Relaxed point defects in BPH (Cm)

Each is one defect in a periodic cell, named by the atoms that it adds and removes. Nearby atoms may have rearranged, and its site needn't be the most stable one. Unless it was free, the lattice is the bulk crystal's, which may come from another functional.

Si in place of one P atom (B40H40P39Si, atomic moments summing to 0.7 μB), loosely relaxed in r2SCAN+rVV10:
120
Lattice="7.5089 -8.0118 -0.0601 7.5089 8.0118 -0.0601 -1.4844 0 10.9434" pbc="T T T"
B 8.504 -4.798 0.04
B 8.515 -1.602 0.034
B 8.516 1.598 0.034
B 8.508 4.8 0.03
B 0.996 -0.002 0.117
H 12.037 -1.612 0.306
H 12.033 1.604 0.313
H 4.537 -3.199 0.401
H 4.535 -0.001 0.402
H 4.538 3.194 0.394
B 13.232 -1.612 0.495
B 13.228 1.599 0.497
B 5.735 -3.202 0.568
B 5.733 -0.001 0.57
B 5.735 3.196 0.563
P 9.028 -3.203 0.997
P 9.029 -0.004 0.994
P 9.028 3.199 0.989
P 1.502 -1.619 1.059
P 1.498 1.608 1.068
H 10.422 -3.206 1.223
H 10.423 -0.003 1.223
H 10.421 3.203 1.219
H 2.897 -1.612 1.282
H 2.894 1.607 1.288
P 6.153 -6.397 2.493
P 6.153 -3.194 2.488
P 6.152 0.001 2.484
P 6.153 3.196 2.482
P 6.152 6.406 2.488
B 8.105 -6.369 2.729
B 8.129 -3.188 2.731
B 8.132 0.002 2.725
B 8.13 3.192 2.724
B 8.111 6.376 2.72
H 4.217 -4.784 3.226
H 4.235 -1.599 3.23
H 11.722 -0.002 3.15
H 4.234 1.599 3.227
H 4.219 4.78 3.22
B 5.422 -4.801 3.329
B 5.437 -1.6 3.342
B 12.927 -0.006 3.255
B 5.436 1.598 3.338
B 5.424 4.796 3.323
P 8.596 -4.797 3.714
P 8.609 -1.595 3.724
P 8.607 1.598 3.722
P 8.597 4.796 3.706
Si 1.17 -0.009 3.782
H 2.488 -3.21 3.949
H 10.012 -1.599 3.891
H 10.01 1.597 3.889
H 2.648 -0.001 3.965
H 2.488 3.208 3.951
P 13.34 0.008 5.201
P 5.826 -4.798 5.255
P 5.84 -1.595 5.259
P 5.84 1.6 5.254
P 5.827 4.804 5.25
H 11.36 -1.622 5.421
H 11.357 1.619 5.423
B 7.794 -4.806 5.506
H 3.867 -3.188 5.486
B 7.811 -1.602 5.508
H 3.885 -0.001 5.497
B 7.811 1.605 5.506
H 3.867 3.184 5.482
B 7.795 4.812 5.498
B 0.254 0.008 5.616
B 12.475 -1.607 5.884
B 12.472 1.608 5.887
B 4.977 -3.196 5.964
B 4.99 0.002 5.974
B 4.977 3.197 5.959
H 9.825 -3.221 6.226
H 9.832 0 6.227
H 9.826 3.221 6.22
H 2.299 -1.593 6.289
H 2.296 1.59 6.297
P 8.428 -3.209 6.441
P 8.435 0.001 6.442
P 8.429 3.212 6.434
P 0.901 -1.595 6.498
P 0.898 1.597 6.509
P 12.228 -1.598 7.837
P 12.226 1.601 7.84
P 4.716 -3.197 7.904
P 4.719 0.001 7.904
P 4.713 3.198 7.899
H 10.83 -1.595 8.037
H 10.828 1.6 8.04
H 3.318 -3.199 8.099
H 3.321 0.001 8.097
H 3.316 3.198 8.096
B 8.233 -3.2 8.404
B 8.232 0.001 8.401
B 8.232 3.201 8.396
B 0.721 -1.607 8.474
B 0.719 1.612 8.483
B 12.866 0 8.724
B 5.349 -4.807 8.781
B 5.348 -1.6 8.795
B 5.35 1.599 8.791
B 5.35 4.802 8.773
H 9.342 -3.201 8.888
H 9.34 0.002 8.889
H 9.34 3.206 8.882
P 7.314 -4.801 9.021
H 1.83 -1.613 8.96
P 7.319 -1.602 9.021
H 1.827 1.617 8.97
P 7.322 1.602 9.022
P 7.316 4.799 9.013
P -0.187 -0.003 9.092
P 5.053 -1.598 10.75
P 12.562 0 10.703
P 5.053 1.598 10.745
P 5.05 4.802 10.742
P 5.049 -4.805 10.752

Si in place of one P atom (B80H80P79Si, charge -1), relaxed in r2SCAN+rVV10:
240
Lattice="-6.0245 8.0118 -10.8832 -6.0245 -8.0118 -10.8832 -15.0178 0 0.1203" pbc="T T T"
B -26.063 0 -21.546
H -22.533 0 -21.249
B -21.333 0 -21.083
P -18.047 0 -20.653
H -16.654 0 -20.415
P -13.412 -1.601 -19.222
P -20.922 0 -19.165
P -13.412 1.601 -19.222
B -11.431 -1.603 -18.978
B -11.431 1.602 -18.979
B -18.942 0 -18.919
H -15.322 0 -18.47
H -22.834 -1.604 -18.415
B -14.115 0 -18.359
H -22.834 1.603 -18.415
B -21.627 -1.604 -18.311
B -21.627 1.604 -18.311
P -10.956 0 -17.975
P -18.463 -1.604 -17.922
P -18.463 1.603 -17.922
H -17.06 -1.601 -17.755
H -17.06 1.601 -17.755
H -24.569 0 -17.702
P -13.724 -3.201 -16.451
P -13.725 3.201 -16.451
P -21.233 -1.603 -16.392
P -13.715 0 -16.438
P -21.233 1.602 -16.392
H -23.189 -3.208 -16.166
B -11.751 -3.206 -16.207
H -15.679 -1.601 -16.237
H -23.189 0 -16.17
B -11.742 0 -16.187
H -15.679 1.601 -16.237
H -23.189 3.208 -16.166
B -11.751 3.206 -16.207
B -19.26 -1.603 -16.137
B -19.26 1.602 -16.137
B -22.081 -3.206 -15.682
B -14.576 -1.601 -15.738
B -22.083 0 -15.682
B -14.576 1.601 -15.738
B -22.081 3.206 -15.682
H -9.72 -1.618 -15.553
H -9.72 1.617 -15.553
H -17.24 -3.209 -15.417
H -17.236 0 -15.419
H -17.24 3.209 -15.417
P -11.106 -1.616 -15.268
P -11.106 1.616 -15.268
P -18.636 -3.204 -15.201
P -18.633 0 -15.206
P -18.636 3.204 -15.201
P -14.838 -4.801 -13.801
P -14.87 -1.596 -13.803
P -14.87 1.596 -13.802
P -14.838 4.801 -13.801
P -22.358 -3.207 -13.746
H -8.738 -3.215 -13.679
H -16.276 -1.69 -13.658
P -22.367 0 -13.746
H -8.748 0 -13.678
H -16.276 1.69 -13.658
P -22.358 3.207 -13.745
H -8.738 3.214 -13.679
H -16.238 -4.809 -13.614
H -16.238 4.808 -13.614
B -11.345 -4.823 -13.302
B -11.277 -1.654 -13.327
B -11.277 1.654 -13.327
B -11.345 4.822 -13.302
B -18.849 -3.204 -13.242
B -18.844 0 -13.247
B -18.849 3.204 -13.242
B -14.218 -6.41 -12.919
B -21.724 -4.808 -12.858
B -14.203 -3.195 -12.925
B -21.73 -1.602 -12.862
B -14.272 0 -12.936
B -21.73 1.602 -12.862
B -14.202 3.194 -12.925
B -21.724 4.808 -12.858
B -14.218 6.41 -12.919
H -17.734 -6.408 -12.757
H -10.233 -4.825 -12.82
H -17.743 -3.209 -12.752
H -10.162 -1.7 -12.849
H -17.732 0 -12.768
H -10.162 1.699 -12.85
H -17.743 3.209 -12.752
H -10.233 4.825 -12.82
H -17.734 6.408 -12.757
P -12.247 -6.417 -12.678
P -12.224 -3.206 -12.69
Si -12.203 0 -12.688
P -12.224 3.206 -12.69
P -12.246 6.416 -12.678
P -19.753 -4.807 -12.618
P -19.755 -1.6 -12.621
P -19.755 1.6 -12.621
P -19.753 4.807 -12.618
P -14.512 -6.408 -10.963
P -7.003 -4.807 -11.023
P -14.501 -3.199 -10.968
P -7.008 -1.603 -11.026
P -14.477 0 -10.985
P -7.008 1.602 -11.026
P -14.501 3.198 -10.968
P -7.003 4.807 -11.023
P -14.512 6.407 -10.963
B -12.533 -6.409 -10.723
B -20.041 -4.807 -10.665
B -12.523 -3.197 -10.729
B -20.046 -1.601 -10.669
B -12.518 0 -10.684
B -20.046 1.6 -10.669
B -12.522 3.197 -10.729
B -20.041 4.806 -10.665
B -12.533 6.408 -10.723
H -8.997 -6.412 -10.425
H -16.504 -4.803 -10.367
H -9 -3.208 -10.427
H -16.493 -1.593 -10.375
H -9.002 0 -10.426
H -16.493 1.593 -10.375
H -9 3.207 -10.427
H -16.503 4.802 -10.367
H -8.997 6.411 -10.425
B -7.798 -6.41 -10.256
B -7.802 -3.205 -10.26
B -7.804 0 -10.26
B -7.802 3.205 -10.26
B -7.798 6.41 -10.256
B -15.303 -4.801 -10.202
B -15.293 -1.592 -10.207
B -15.292 1.591 -10.207
B -15.303 4.8 -10.202
P -12.02 -4.801 -9.773
P -12.022 -1.594 -9.755
P -12.022 1.594 -9.755
P -12.02 4.801 -9.773
P -19.529 -6.408 -9.708
P -19.53 -3.201 -9.714
P -19.531 0 -9.713
P -19.53 3.201 -9.714
P -19.529 6.408 -9.708
H -18.135 -6.408 -9.476
H -10.628 -4.813 -9.532
H -18.136 -3.198 -9.482
H -10.631 -1.62 -9.509
H -18.137 0 -9.484
H -10.631 1.62 -9.508
H -18.136 3.198 -9.482
H -10.627 4.813 -9.532
H -18.135 6.407 -9.476
P -14.896 -4.805 -8.284
P -7.389 -3.205 -8.344
P -14.891 -1.601 -8.287
P -7.39 0 -8.344
P -14.891 1.601 -8.287
P -7.389 3.205 -8.344
P -14.896 4.805 -8.284
B -5.408 -3.202 -8.104
B -5.408 0 -8.1
B -5.408 3.201 -8.104
B -12.916 -4.806 -8.037
B -12.913 -1.612 -8.025
B -12.913 1.612 -8.025
B -12.915 4.805 -8.037
H -9.301 -4.806 -7.595
H -9.301 -1.603 -7.589
H -9.301 1.602 -7.589
H -9.301 4.806 -7.595
B -8.095 -4.807 -7.486
H -16.81 -3.205 -7.531
B -8.094 -1.602 -7.486
H -16.808 0 -7.533
B -8.095 1.602 -7.486
H -16.81 3.204 -7.531
B -8.095 4.807 -7.486
B -15.602 -3.201 -7.429
B -15.6 0 -7.43
B -15.602 3.201 -7.429
P -4.931 -4.801 -7.103
P -4.931 -1.602 -7.102
P -4.931 1.602 -7.102
P -4.931 4.8 -7.103
P -12.44 -3.208 -7.028
P -12.439 0 -7.036
P -12.44 3.208 -7.028
H -11.038 -3.212 -6.859
H -11.037 0 -6.862
H -11.038 3.212 -6.859
H -18.546 -4.8 -6.817
H -18.545 -1.602 -6.814
H -18.545 1.601 -6.814
H -18.546 4.799 -6.817
P -7.7 -1.604 -5.567
P -7.7 1.603 -5.567
P -15.21 -3.204 -5.509
P -15.209 0 -5.51
P -15.21 3.204 -5.509
H -9.656 -3.204 -5.338
H -17.168 -1.602 -5.279
B -5.727 -1.603 -5.317
B -13.236 0 -5.252
H -9.658 0 -5.341
H -17.168 1.602 -5.279
B -5.727 1.602 -5.317
H -9.656 3.204 -5.338
B -13.239 -3.209 -5.247
B -13.239 3.208 -5.247
B -8.547 -3.207 -4.857
B -8.549 0 -4.859
B -8.547 3.206 -4.857
B -16.058 -1.602 -4.799
B -16.058 1.602 -4.799
H -3.71 -3.202 -4.594
H -3.708 0 -4.595
H -3.71 3.201 -4.594
H -11.215 -1.605 -4.533
H -11.215 1.604 -4.533
P -5.107 -3.204 -4.382
P -5.106 0 -4.383
P -5.107 3.204 -4.382
P -12.612 -1.604 -4.32
P -12.612 1.604 -4.32
P -16.33 -1.602 -2.86
P -8.825 0 -2.921
P -16.33 1.602 -2.86
H -2.71 -1.601 -2.788
H -2.71 1.601 -2.788
H -10.224 0 -2.735
B -12.819 -1.603 -2.359
B -5.317 0 -2.422
B -12.819 1.603 -2.359
B -15.697 0 -1.974
H -4.207 0 -1.937
P -13.724 0 -1.733
P -0.976 0 -0.138
